Relaxed structures: F-43m ZnTe(110) on Fm-3m Na2Te(110)

3 cells of ZnTe(110) on 2 of Na2Te(110), with [1-1-2] along [001]; the film is strained by −3.1% and −3.1% in the plane and +2.5% along its normal. The learned potential PET-MAD placed the film on the substrate, for up to three pairs of terminations. DFT then relaxed up to 6 Å on each side of the interface, with the rest of the substrate held and the rest of the film rigid, and the same atoms of each slab alone.

The strained slab of F-43m ZnTe(110) alone (27 Te and 27 Zn atoms), relaxed in r2SCAN+rVV10:
54
Lattice="0 7.2235 0 -10.2155 0 0 0 0 32" pbc="T T F"
Te -1.851 0.233 6.956
Te -5.256 2.64 6.956
Te -8.662 5.05 6.955
Zn -9.647 0.045 7.728
Zn -2.837 2.453 7.731
Zn -6.242 4.857 7.732
Zn -5.942 1.663 9.289
Zn -9.347 4.073 9.29
Zn -2.537 6.481 9.291
Te -8.545 1.596 9.444
Te -1.735 4.004 9.446
Te -5.14 6.41 9.446
Zn -9.369 0.425 11.634
Te -1.747 0.369 11.569
Te -5.153 2.775 11.568
Zn -2.558 2.831 11.634
Te -8.558 5.184 11.569
Zn -5.965 5.239 11.635
Te -8.539 1.593 13.797
Zn -5.95 1.643 13.797
Te -1.728 4.001 13.797
Zn -9.355 4.051 13.797
Te -5.133 6.409 13.797
Zn -2.545 6.459 13.797
Zn -9.355 0.439 16.002
Te -1.728 0.389 16.002
Te -5.133 2.797 16.002
Zn -2.545 2.847 16.002
Te -8.539 5.205 16.002
Zn -5.95 5.255 16.002
Te -8.539 1.593 18.207
Zn -5.95 1.643 18.207
Te -1.728 4.001 18.207
Zn -9.355 4.051 18.207
Te -5.133 6.409 18.207
Zn -2.545 6.459 18.207
Zn -9.368 0.426 20.368
Te -1.747 0.37 20.435
Te -5.152 2.777 20.435
Zn -2.558 2.834 20.368
Te -8.557 5.185 20.435
Zn -5.963 5.242 20.368
Te -8.545 1.597 22.557
Te -1.734 4.005 22.557
Te -5.139 6.413 22.557
Zn -5.941 1.667 22.713
Zn -9.346 4.074 22.713
Zn -2.536 6.482 22.713
Zn -9.643 0.048 24.273
Zn -2.833 2.456 24.273
Zn -6.238 4.864 24.273
Te -1.845 0.239 25.045
Te -5.251 2.647 25.045
Te -8.656 5.054 25.045
